Relaxed surfaces of Cu2Ta4O11 (C2/c)

Miller indices refer to the conventional cell with roughly a = 10.9 Å, b = 6.2 Å, c = 12.9 Å, beta = 106.1°. A slab's termination, or an adsorbate's site, needn't be the most stable one. Unless it was free, the lattice is the bulk crystal's, which may come from another functional.

A (11-1) slab (8 Cu, 44 O and 16 Ta atoms), relaxed in r2SCAN+U with the first 26 atoms held:
68
Lattice="6.2484 0 0 0.0373 12.9376 0 0 0 24.8976" pbc="T T F"
O 4.165 6.432 10.514
O 2.228 0.075 10.599
Cu 3.195 1.484 11.401
O 0.151 4.708 11.356
Ta 3.921 4.731 11.351
Cu 0.089 7.952 11.401
O 6.276 11.196 11.445
Ta 2.506 11.173 11.451
O 4.162 2.892 12.202
O 2.262 9.473 12.287
O 2.443 5.063 12.611
O 3.975 11.58 12.769
O 4.821 5.526 12.973
O 0.73 7.217 13.011
O 5.712 0.72 13.147
O 1.653 12.025 13.08
Ta 0.552 5.247 13.242
Ta 5.912 11.76 13.297
O 0.184 3.37 13.794
O 0.053 9.848 13.897
Cu 1.668 2.225 13.981
Ta 4.792 2.225 13.981
Ta 1.687 8.694 13.981
Cu 4.811 8.694 13.981
O 3.32 7.54 14.065
O 3.152 1.081 14.168
O 4.296 3.413 6.553
O 2.087 9.844 6.665
O 1.584 4.254 7.756
O 3.95 5.938 7.801
O 2.496 12.379 7.825
O 4.878 10.537 7.873
Ta 3.495 3.987 7.965
Ta 2.92 10.441 8.047
O 3.142 2.008 8.636
O 3.267 8.489 8.727
Cu 4.765 1.018 8.832
Cu 1.689 7.423 8.806
Ta 1.699 0.748 8.932
O 0.214 6.251 8.944
Ta 4.685 7.204 8.944
O 6.225 12.671 8.995
O 0.57 2.327 9.253
Ta 0.61 4.27 9.417
O 4.842 4.044 9.516
Ta 5.812 10.77 9.525
O 1.584 10.533 9.602
O 5.79 8.77 9.752
O 2.432 4.324 10.169
O 3.994 10.939 10.254
Ta 3.807 5.641 14.735
O 3.917 3.75 14.818
O 1.764 5.167 14.842
Ta 2.709 12.169 14.86
O 2.549 10.2 14.973
O 4.815 11.601 15.044
O 5.7 5.869 15.186
O 0.87 12.453 15.392
O 1.054 7.977 15.741
O 5.474 1.878 15.919
Cu 4.272 9.859 15.989
Ta 1.192 6.151 16.361
Ta 5.365 0.002 16.46
O 3.14 6.187 16.508
O 3.414 12.818 16.532
Cu 6.095 3.458 16.876
O 0.466 5.081 17.64
O 5.867 12.48 18.057

A (111) slab (12 Cu, 66 O and 24 Ta atoms), relaxed in r2SCAN+U with the first 38 atoms held:
102
Lattice="6.2484 0 0 -0.1039 14.3509 0 0 0 28.5407" pbc="T T F"
O 3.805 1.065 11.785
O 0.826 5.765 12.118
O 3.038 10.335 12.103
O 6.064 3.092 12.181
O 1.98 12.957 12.257
O 3.063 7.635 12.836
Ta 0.585 7.655 12.849
Ta 2.327 0.389 12.899
O 6.098 0.409 12.912
Ta 1.456 4.022 12.874
Cu 4.58 4.022 12.874
Ta 1.404 11.197 12.874
Cu 4.528 11.197 12.874
O 0.829 9.437 13.491
O 2.087 2.279 13.631
O 3.097 4.951 13.568
O 6.019 12.059 13.646
O 5.356 6.979 13.963
O 3.693 14.074 14.107
O 0.536 4.468 14.536
Ta 3.465 6.653 14.535
O 1.485 7.04 14.548
O 2.36 11.526 14.61
Ta 5.63 13.819 14.604
O 1.37 14.16 14.644
Cu 3.054 2.681 15.201
Cu 3.002 9.857 15.201
O 4.633 5.553 15.757
Ta 0.374 5.895 15.797
O 3.643 8.187 15.791
O 5.571 0.894 15.865
O 4.518 12.674 15.853
Ta 2.539 13.061 15.867
O 2.31 5.639 16.294
O 0.647 12.735 16.438
O 3.01 0.411 16.834
O 4.02 3.083 16.77
O -0.016 7.654 16.755
O 3.15 6.311 7.165
O -0.052 13.653 7.24
O 5.051 1.684 7.404
O 4.152 8.858 7.354
Cu 1.56 6.982 7.895
O 3.846 12.407 7.935
Cu 1.502 14.278 7.947
Ta 4.707 14.166 8.134
Ta 4.444 7.058 8.19
O 6.039 10.662 8.165
O 3.198 3.494 8.306
Ta 4.145 10.497 8.287
Ta 5.077 3.287 8.408
O 5.456 5.282 8.5
O 0.09 7.892 8.641
O 3.022 0.697 8.826
O 0.693 2.83 9.046
O 2.284 10.062 8.976
Ta 0.593 9.584 9.61
Ta 2.394 2.377 9.74
O 3.622 7.286 9.808
O 5.406 14.263 9.9
O 4.658 9.855 9.996
O 4.583 2.583 10.064
Cu 0.177 5.604 10.259
Cu -0.037 12.656 10.485
O 1.494 8.392 10.994
O 0.572 10.956 11.038
O 1.379 1.127 11.078
O 2.365 3.632 11.156
Ta 3.522 8.613 11.299
Ta 5.649 1.387 11.366
O 5.319 8.194 11.729
O 5.14 10.259 16.935
Cu 1.557 1.395 17.485
Ta 3.867 4.957 17.541
O 6.157 4.954 17.465
O 3.041 12.067 17.514
Ta 4.75 1.356 17.625
Cu 1.426 8.526 17.566
Ta 4.479 8.553 17.619
Ta 5.354 12.044 17.586
O 0.059 2.29 18.174
O 4.034 6.733 18.167
O 2.925 9.391 18.287
O 5.245 13.929 18.268
O 2.319 4.375 18.611
O 0.63 11.408 18.631
O 3.737 1.567 19.251
Ta 0.452 4.197 19.298
O 4.657 4.2 19.302
Cu 0.676 14.137 19.287
O 5.486 8.819 19.355
Ta 2.512 11.551 19.382
O 4.542 11.485 19.492
Cu 0.011 7.273 19.962
O 2.157 13.192 19.99
Ta 3.231 3.097 20.243
O 0.579 5.63 20.37
Ta 5.979 10.372 20.4
O 1.309 2.958 20.475
O 1.641 10.446 20.698
O 3.935 3.06 21.81
O 5.27 10.268 21.962
